Relaxed surfaces of W2SO9 (P21/c)

Miller indices refer to the conventional cell with roughly a = 11.0 Å, b = 7.2 Å, c = 7.9 Å, beta = 103.0°. A slab's termination, or an adsorbate's site, needn't be the most stable one. Unless it was free, the lattice is the bulk crystal's, which may come from another functional.

A (100) slab (36 O, 4 S and 8 W atoms), relaxed in r2SCAN+rVV10:
48
Lattice="7.2411 0 0 0 7.8458 0 0 0 26.173" pbc="T T F"
O 7.232 1.63 7.353
O 3.629 5.553 7.353
S 7.205 0.977 8.601
S 3.656 4.9 8.601
O 3.717 3.485 8.734
O 7.145 7.408 8.734
O 1.199 1.493 9.446
O 6.028 1.602 9.447
O 2.422 5.416 9.446
O 4.834 5.525 9.447
O 3.648 1.343 10.789
O 7.214 5.266 10.789
W 1.876 1.225 11.232
O 1.981 3.418 11.228
W 1.745 5.148 11.232
O 1.64 7.341 11.228
W 5.487 1.82 11.281
O 5.264 3.552 11.288
W 5.375 5.743 11.281
O 5.598 7.475 11.288
O 0.022 1.71 11.721
O 3.599 5.633 11.721
O 2.224 1.391 13.077
O 5.018 1.539 13.096
O 1.397 5.314 13.077
O 5.844 5.462 13.096
O 7.219 1.22 14.452
O 3.642 5.143 14.452
W 1.754 1.109 14.892
W 5.365 1.705 14.941
O 1.644 3.301 14.885
O 5.602 3.435 14.945
W 1.866 5.032 14.892
W 5.496 5.628 14.941
O 1.977 7.224 14.885
O 5.26 7.358 14.945
O 3.593 1.587 15.384
O 0.027 5.51 15.384
O 1.213 1.327 16.726
O 6.042 1.437 16.727
O 2.407 5.25 16.726
O 4.819 5.36 16.727
O 0.096 3.368 17.439
O 3.524 7.291 17.439
S 0.036 1.953 17.572
S 3.585 5.876 17.572
O 0.009 1.3 18.82
O 3.612 5.223 18.82

A (100) slab (72 O, 8 S and 16 W atoms), relaxed in r2SCAN+rVV10 with the first 52 atoms held:
96
Lattice="7.2411 0 0 0 7.8458 0 0 0 36.8364" pbc="T T F"
O 2.202 1.389 13.067
O 5.039 1.541 13.106
O 1.419 5.312 13.067
O 5.822 5.464 13.106
O 7.221 1.342 14.46
O 3.64 5.264 14.46
W 1.732 1.132 14.874
W 5.344 1.735 14.949
O 1.753 3.332 14.866
W 1.888 5.055 14.874
W 5.518 5.658 14.949
O 1.868 7.255 14.866
O 5.5 3.458 14.95
O 5.362 7.381 14.95
O 3.591 1.536 15.341
O 0.03 5.459 15.341
O 1.213 1.376 16.718
O 6.055 1.482 16.725
O 2.407 5.299 16.718
O 4.807 5.405 16.725
O 0.106 3.463 17.205
O 3.515 7.386 17.205
S 0.049 2.077 17.477
S 3.571 6 17.477
O 3.649 2.791 18.033
O 7.213 6.714 18.033
O 0.028 1.604 18.803
O 3.592 5.527 18.803
S 3.67 2.318 19.36
S 7.192 6.241 19.36
O 3.726 0.932 19.632
O 7.135 4.855 19.632
O 2.435 2.912 20.112
O 4.834 3.019 20.118
O 1.186 6.835 20.112
O 6.028 6.942 20.118
O 7.211 2.859 21.495
O 3.65 6.782 21.495
O 1.879 0.937 21.886
W 1.723 2.659 21.887
O 1.741 4.86 21.886
W 1.898 6.582 21.887
O 5.373 1.063 21.971
W 5.353 3.262 21.962
O 5.488 4.986 21.971
W 5.509 7.185 21.962
O 3.601 3.053 22.377
O 0.02 6.976 22.377
O 1.419 2.854 23.73
O 2.202 6.777 23.73
O 5.822 3.006 23.77
O 5.039 6.929 23.77
O 7.216 1.633 7.349
O 3.646 5.556 7.349
S 7.192 0.979 8.597
S 3.67 4.902 8.597
O 3.727 3.487 8.73
O 7.135 7.41 8.73
O 1.194 1.493 9.436
O 6.021 1.604 9.448
O 2.427 5.416 9.436
O 4.841 5.527 9.448
O 3.65 1.339 10.792
O 7.212 5.262 10.792
W 1.873 1.224 11.217
O 1.986 3.418 11.214
W 1.747 5.147 11.217
O 1.635 7.341 11.214
W 5.487 1.821 11.288
O 5.259 3.552 11.294
W 5.375 5.744 11.288
O 5.603 7.475 11.294
O 0.025 1.718 11.711
O 3.596 5.64 11.711
O 3.645 2.677 25.125
O 7.216 6.6 25.125
O 1.638 0.843 25.542
W 1.867 2.573 25.549
O 1.982 4.766 25.542
W 1.754 6.496 25.549
O 5.607 0.977 25.622
W 5.494 3.171 25.619
O 5.255 4.9 25.622
W 5.368 7.094 25.619
O 0.03 3.056 26.044
O 3.591 6.979 26.044
O 2.4 2.791 27.388
O 4.815 2.902 27.4
O 1.22 6.714 27.388
O 6.047 6.824 27.4
O 0.106 0.908 28.107
O 3.514 4.831 28.107
S 3.571 3.415 28.239
S 0.049 7.338 28.239
O 3.595 2.762 29.487
O 0.025 6.685 29.487
